Relaxed surfaces of Sc5Ta2B12 (R-3m)

Miller indices refer to the conventional cell with roughly a = 3.1 Å, c = 70.4 Å. A slab's termination, or an adsorbate's site, needn't be the most stable one. Unless it was free, the lattice is the bulk crystal's, which may come from another functional.

A (0001) slab (12 B, 5 Sc and 2 Ta atoms), relaxed in r2SCAN:
19
Lattice="3.1091 0 0 -1.5545 2.6925 0 0 0 35.5865" pbc="T T F"
Sc 0 0 7.446
B 1.555 0.898 9.165
B 0 1.795 9.166
Sc 0 0 10.954
B 1.555 0.898 12.696
B 0 1.795 12.696
Ta 0 0 14.369
B 1.555 0.898 16.039
B 0 1.795 16.04
Sc 0 0 17.793
B 1.555 0.898 19.547
B 0 1.795 19.547
Ta 0 0 21.218
B 1.555 0.898 22.89
B 0 1.795 22.89
Sc 0 0 24.633
B 1.555 0.898 26.421
B 0 1.795 26.422
Sc 0 0 28.14
